Relaxed structures from a DFT study of the Σ9 (552)/(-1-12)[1-10] asymmetric tilt grain boundary in bcc Fe

They can include metastable forms and reference structures, such as a clean host or a free molecule. Learned potentials proposed many of the starting structures, and made any amorphous part.

One form of the boundary (Fe146, net moment 393.3 μB), relaxed in r2SCAN:
146
Lattice="8.1077 0 -0.0001 0 7.4474 0.0034 -0.0015 1.1513 29.0518" pbc="T T T"
Fe 1.01 3.035 0.221
Fe 5.071 3.026 0.182
Fe 3.036 1.659 0.602
Fe 7.098 1.654 0.567
Fe 5.07 0.274 0.936
Fe 1.011 0.292 0.99
Fe 3.035 6.344 1.383
Fe 7.101 6.34 1.357
Fe 5.071 4.961 1.714
Fe 1.011 4.965 1.782
Fe 7.107 3.577 2.132
Fe 3.029 3.58 2.15
Fe 5.07 2.206 2.507
Fe 1.014 2.193 2.637
Fe 3.051 0.836 2.918
Fe 7.085 0.832 2.902
Fe 1.014 6.937 3.334
Fe 5.07 6.89 3.257
Fe 3.018 5.487 3.727
Fe 7.12 5.484 3.717
Fe 5.069 4.164 4.002
Fe 1.015 4.132 4.138
Fe 3.024 2.781 4.508
Fe 7.114 2.78 4.497
Fe 5.07 1.388 4.837
Fe 3.117 7.451 5.169
Fe 7.024 7.451 5.158
Fe 1.016 1.247 5.324
Fe 1.015 6.049 5.609
Fe 5.071 6.088 5.562
Fe 5.069 3.373 6.196
Fe 3.062 4.795 6.347
Fe 7.076 4.791 6.339
Fe 1.015 3.38 6.487
Fe 3.126 1.98 6.822
Fe 7.009 1.979 6.816
Fe 5.066 0.37 7.388
Fe 2.33 7.145 7.392
Fe 7.796 7.143 7.388
Fe 5.071 5.299 7.891
Fe 1.012 5.214 8.028
Fe 1.011 1.613 8.129
Fe 5.065 2.795 8.378
Fe 2.614 3.449 8.876
Fe 7.517 3.45 8.872
Fe 3.237 1.003 9.262
Fe 6.894 1.002 9.258
Fe 3.124 5.83 9.279
Fe 7.011 5.832 9.284
Fe 1.013 7.224 9.94
Fe 5.066 4.683 10.356
Fe 5.067 7.167 10.381
Fe 1.012 2.277 10.496
Fe 1.013 4.798 10.45
Fe 5.067 2.237 10.598
Fe 3.049 3.902 11.529
Fe 7.082 3.9 11.527
Fe 3.014 6.418 11.608
Fe 7.118 6.419 11.613
Fe 3.016 1.424 11.656
Fe 7.117 1.424 11.656
Fe 1.013 0.574 12.719
Fe 5.068 5.553 12.742
Fe 5.067 0.583 12.775
Fe 1.011 3.097 12.786
Fe 5.066 3.098 12.835
Fe 1.011 5.55 12.771
Fe 3.043 4.708 13.912
Fe 7.089 4.716 13.92
Fe 3.035 7.201 13.939
Fe 7.099 7.201 13.944
Fe 3.032 2.239 13.962
Fe 7.1 2.237 13.959
Fe 1.007 1.411 15.107
Fe 5.071 1.411 15.112
Fe 1.017 3.896 15.131
Fe 5.062 3.904 15.14
Fe 1.006 6.375 15.092
Fe 5.074 6.373 15.09
Fe 3.039 5.514 16.216
Fe 3.038 3.059 16.31
Fe 7.095 3.062 16.28
Fe 7.095 5.515 16.265
Fe 3.038 8.029 16.276
Fe 7.093 8.038 16.333
Fe 0.988 2.193 17.438
Fe 5.092 2.194 17.443
Fe 0.988 7.188 17.396
Fe 5.09 7.188 17.395
Fe 1.023 4.712 17.524
Fe 5.056 4.71 17.522
Fe 3.039 6.375 18.453
Fe 7.093 3.814 18.601
Fe 7.094 6.335 18.555
Fe 3.039 1.445 18.671
Fe 3.04 3.929 18.695
Fe 7.093 1.388 19.111
Fe 1.094 2.78 19.767
Fe 4.981 2.782 19.772
Fe 1.212 7.61 19.793
Fe 4.869 7.609 19.789
Fe 0.589 5.162 20.179
Fe 5.492 5.163 20.176
Fe 3.04 5.817 20.673
Fe 7.094 6.999 20.922
Fe 7.094 3.398 21.024
Fe 3.035 3.313 21.16
Fe 0.309 1.469 21.663
Fe 5.776 1.467 21.659
Fe 3.04 8.242 21.664
Fe 1.097 6.633 22.235
Fe 4.98 6.632 22.229
Fe 7.091 5.232 22.564
Fe 1.029 3.821 22.713
Fe 5.043 3.817 22.705
Fe 3.037 5.239 22.855
Fe 7.091 2.563 23.443
Fe 3.035 2.524 23.49
Fe 7.09 7.365 23.727
Fe 1.082 1.161 23.893
Fe 4.988 1.161 23.882
Fe 3.035 7.224 24.214
Fe 5.082 5.831 24.543
Fe 0.991 5.832 24.554
Fe 7.091 4.48 24.914
Fe 3.036 4.448 25.049
Fe 0.985 3.128 25.334
Fe 5.088 3.125 25.325
Fe 7.092 1.675 25.717
Fe 3.036 1.722 25.794
Fe 1.021 7.78 26.149
Fe 5.054 7.776 26.133
Fe 7.092 6.419 26.414
Fe 3.035 6.406 26.544
Fe 0.998 5.035 26.919
Fe 5.076 5.032 26.901
Fe 7.094 3.647 27.269
Fe 3.034 3.651 27.337
Fe 1.005 2.272 27.694
Fe 5.071 2.268 27.668
Fe 3.035 8.338 28.115
Fe 7.094 8.32 28.061
Fe 5.069 6.953 28.449
Fe 1.008 6.958 28.485
Fe 7.096 5.577 28.83
Fe 3.035 5.586 28.869

One form of the boundary (Fe66, net moment 177 μB), relaxed in r2SCAN:
66
Lattice="4.0538 0 0 0 7.4474 0.0028 0 -1.543 26.3341" pbc="T T T"
Fe 1.013 6.76 0.185
Fe 3.04 5.378 0.582
Fe 1.013 3.995 0.986
Fe 3.04 2.621 1.347
Fe 1.013 1.242 1.756
Fe 3.04 7.305 2.159
Fe 1.013 5.937 2.502
Fe 3.04 4.549 2.928
Fe 1.013 3.16 3.332
Fe 3.04 1.821 3.654
Fe 1.013 0.409 4.107
Fe 3.04 6.448 4.544
Fe 1.013 5.136 4.761
Fe 3.04 3.771 5.334
Fe 3.04 1.028 5.841
Fe 1.013 2.325 5.817
Fe 1.013 -0.306 6.552
Fe 1.013 4.492 6.951
Fe 3.04 5.745 7.605
Fe 3.04 3.179 7.769
Fe 3.04 0.706 8.069
Fe 1.013 2.149 8.861
Fe 1.013 -0.367 9.037
Fe 1.013 4.663 9.217
Fe 3.04 3.788 10.234
Fe 3.04 6.27 10.199
Fe 3.04 1.354 10.295
Fe 1.013 0.474 11.408
Fe 1.013 2.956 11.378
Fe 1.013 5.462 11.458
Fe 3.04 -0.359 12.564
Fe 3.04 2.133 12.598
Fe 3.04 4.604 12.584
Fe 1.013 3.781 13.737
Fe 1.013 1.31 13.75
Fe 1.013 6.273 13.771
Fe 3.04 0.452 14.877
Fe 3.04 5.44 14.927
Fe 3.04 2.958 14.956
Fe 1.013 4.561 16.039
Fe 1.013 -0.356 16.136
Fe 1.013 2.126 16.1
Fe 3.04 1.251 17.118
Fe 3.04 6.281 17.297
Fe 3.04 3.765 17.474
Fe 1.013 5.208 18.266
Fe 1.013 2.735 18.566
Fe 1.013 0.169 18.73
Fe 3.04 1.422 19.384
Fe 3.04 6.22 19.782
Fe 3.04 3.59 20.518
Fe 1.013 4.886 20.494
Fe 1.013 2.143 21
Fe 3.04 0.778 21.574
Fe 1.013 -0.534 21.791
Fe 3.04 5.505 22.228
Fe 1.013 4.093 22.681
Fe 3.04 2.754 23.002
Fe 1.013 1.366 23.407
Fe 3.04 -0.023 23.832
Fe 1.013 -1.391 24.176
Fe 3.04 4.672 24.579
Fe 1.013 3.293 24.988
Fe 3.04 1.919 25.349
Fe 1.013 0.536 25.753
Fe 3.04 -0.846 26.15

One form of the boundary (Fe138, net moment 371.9 μB), relaxed in r2SCAN:
138
Lattice="8.1077 0 0 0 7.4474 -0.0036 -4.0538 -0.7404 27.4998" pbc="T T T"
Fe 0 0 0
Fe 4.054 0 0
Fe 2.022 6.084 0.373
Fe 6.086 6.084 0.373
Fe 0 4.728 0.777
Fe 4.054 4.688 0.761
Fe 1.998 3.278 1.186
Fe 6.109 3.278 1.186
Fe 4.054 1.964 1.507
Fe 0 1.908 1.581
Fe 2.008 0.572 1.976
Fe 6.1 0.572 1.976
Fe 4.054 6.632 2.318
Fe 2.095 5.242 2.626
Fe 6.013 5.242 2.626
Fe 0 6.485 2.77
Fe 0 3.839 3.062
Fe 4.054 3.884 3.054
Fe 4.054 1.166 3.682
Fe 2.044 2.585 3.806
Fe 6.063 2.585 3.806
Fe 0 1.169 3.941
Fe 2.111 7.215 4.287
Fe 5.997 7.215 4.287
Fe 1.321 4.931 4.853
Fe 6.787 4.931 4.853
Fe 4.054 5.606 4.872
Fe 4.054 3.083 5.373
Fe 0 2.998 5.493
Fe 0 6.851 5.592
Fe 4.054 0.574 5.855
Fe 1.605 1.239 6.343
Fe 6.503 1.239 6.343
Fe 2.22 6.237 6.728
Fe 5.888 6.237 6.728
Fe 2.106 3.621 6.751
Fe 6.002 3.621 6.751
Fe 0 5.015 7.407
Fe 4.054 2.474 7.83
Fe 4.054 4.957 7.848
Fe 0 2.59 7.923
Fe 0 0.071 7.96
Fe 4.054 0.026 8.07
Fe 2.036 1.695 9.004
Fe 6.072 1.695 9.004
Fe 2.002 4.211 9.079
Fe 6.106 4.211 9.079
Fe 2.001 6.663 9.122
Fe 6.106 6.663 9.122
Fe 0 3.342 10.245
Fe 4.054 3.348 10.215
Fe 0 5.814 10.19
Fe 4.054 5.826 10.248
Fe 0 0.89 10.251
Fe 4.054 0.894 10.299
Fe 2.021 0.032 11.421
Fe 6.087 0.032 11.421
Fe 2.031 2.512 11.401
Fe 6.077 2.512 11.401
Fe 2.022 4.994 11.41
Fe 6.086 4.994 11.41
Fe 0 1.689 12.591
Fe 4.054 1.703 12.599
Fe 0 4.168 12.571
Fe 4.054 4.172 12.568
Fe 0 6.652 12.578
Fe 4.054 6.657 12.587
Fe -2.027 3.347 13.75
Fe 2.027 3.347 13.75
Fe -2.028 5.829 13.749
Fe 2.028 5.829 13.749
Fe -2.026 0.865 13.75
Fe 2.026 0.865 13.75
Fe 0 0.036 14.912
Fe 4.054 0.042 14.921
Fe 0 2.521 14.932
Fe 4.054 2.526 14.928
Fe 0 4.991 14.9
Fe 4.054 5.005 14.908
Fe -2.032 1.7 16.089
Fe 2.032 1.7 16.089
Fe -2.023 4.182 16.099
Fe 2.023 4.182 16.099
Fe -2.033 6.662 16.079
Fe 2.033 6.662 16.079
Fe 0 5.8 17.201
Fe 4.054 5.804 17.248
Fe 0 0.868 17.251
Fe 4.054 0.88 17.309
Fe 0 3.346 17.284
Fe 4.054 3.352 17.254
Fe -2.053 0.03 18.378
Fe 2.053 0.03 18.378
Fe -2.052 2.482 18.42
Fe 2.052 2.482 18.42
Fe -2.018 4.999 18.496
Fe 2.018 4.999 18.496
Fe 0 6.667 19.43
Fe 4.054 6.623 19.539
Fe 4.054 4.104 19.576
Fe 0 1.737 19.651
Fe 0 4.22 19.67
Fe 4.054 1.679 20.093
Fe -1.948 3.072 20.748
Fe 1.948 3.072 20.748
Fe -1.834 0.457 20.771
Fe 1.834 0.457 20.771
Fe -2.449 5.455 21.156
Fe 2.449 5.455 21.156
Fe 0 6.119 21.645
Fe 4.054 -0.158 21.908
Fe 4.054 3.696 22.006
Fe 0 3.611 22.126
Fe 0 1.088 22.628
Fe -2.733 1.763 22.647
Fe 2.733 1.763 22.647
Fe -1.943 -0.521 23.212
Fe 1.943 -0.521 23.212
Fe 4.054 5.525 23.558
Fe -2.009 4.108 23.694
Fe 2.009 4.108 23.694
Fe 0 5.528 23.817
Fe 0 2.81 24.445
Fe 4.054 2.855 24.437
Fe 4.054 0.208 24.73
Fe -1.959 1.451 24.874
Fe 1.959 1.451 24.874
Fe 0 0.062 25.181
Fe -2.046 6.122 25.524
Fe 2.046 6.122 25.524
Fe 4.054 4.786 25.919
Fe 0 4.729 25.993
Fe -2.056 3.415 26.313
Fe 2.056 3.415 26.313
Fe 0 2.006 26.739
Fe 4.054 1.966 26.723
Fe -2.032 0.61 27.127
Fe 2.032 0.61 27.127

One form of the boundary (Fe67, net moment 179.8 μB), relaxed in r2SCAN:
67
Lattice="4.0538 0 -0.0045 0 7.4474 0.0045 -1.9717 -1.2208 26.745" pbc="T T T"
Fe 2.027 3.724 0
Fe 0 2.346 0.38
Fe 2.027 0.965 0.796
Fe 0 7.033 1.186
Fe 2.027 5.664 1.53
Fe 0.001 4.272 1.973
Fe 2.028 2.883 2.357
Fe 0.001 1.544 2.685
Fe 2.028 0.132 3.145
Fe 0.001 6.172 3.58
Fe 2.028 4.861 3.79
Fe 0.004 3.497 4.377
Fe 0.002 0.755 4.877
Fe 2.029 2.051 4.86
Fe 2.033 6.867 5.601
Fe 2.037 4.232 5.975
Fe 0.01 5.48 6.663
Fe 0.011 2.918 6.809
Fe 0.012 0.447 7.103
Fe 2.038 1.894 7.907
Fe 2.038 6.828 8.087
Fe 2.038 4.408 8.243
Fe 0.012 6.016 9.245
Fe 0.012 1.097 9.329
Fe 0.011 3.534 9.274
Fe 2.039 0.218 10.443
Fe 2.039 2.702 10.416
Fe 2.039 5.208 10.499
Fe 0.012 1.881 11.641
Fe 0.012 4.351 11.624
Fe 0.012 6.838 11.615
Fe 2.04 1.053 12.787
Fe 2.039 3.532 12.782
Fe 2.04 6.017 12.813
Fe 0.013 0.225 13.939
Fe 0.013 2.71 13.97
Fe 0.013 5.19 13.965
Fe 2.04 -0.595 15.138
Fe 2.04 1.892 15.129
Fe 2.04 4.362 15.111
Fe 0.013 1.035 16.254
Fe 0.014 3.541 16.337
Fe 0.013 6.025 16.31
Fe 2.041 5.146 17.423
Fe 2.041 0.227 17.507
Fe 2.041 2.709 17.478
Fe 0.014 1.835 18.51
Fe 0.014 -0.585 18.666
Fe 0.015 4.349 18.846
Fe 2.041 5.796 19.65
Fe 2.042 3.325 19.943
Fe 2.042 0.763 20.089
Fe 0.016 2.011 20.777
Fe 0.019 -0.624 21.151
Fe 0.024 4.192 21.893
Fe 2.05 5.488 21.876
Fe 2.049 2.746 22.376
Fe 0.024 1.382 22.962
Fe 2.051 0.071 23.172
Fe 0.024 6.11 23.608
Fe 2.051 4.699 24.068
Fe 0.025 3.36 24.396
Fe 2.052 1.971 24.78
Fe 0.025 0.579 25.223
Fe 2.052 -0.79 25.567
Fe 0.025 5.278 25.957
Fe 2.052 3.897 26.372
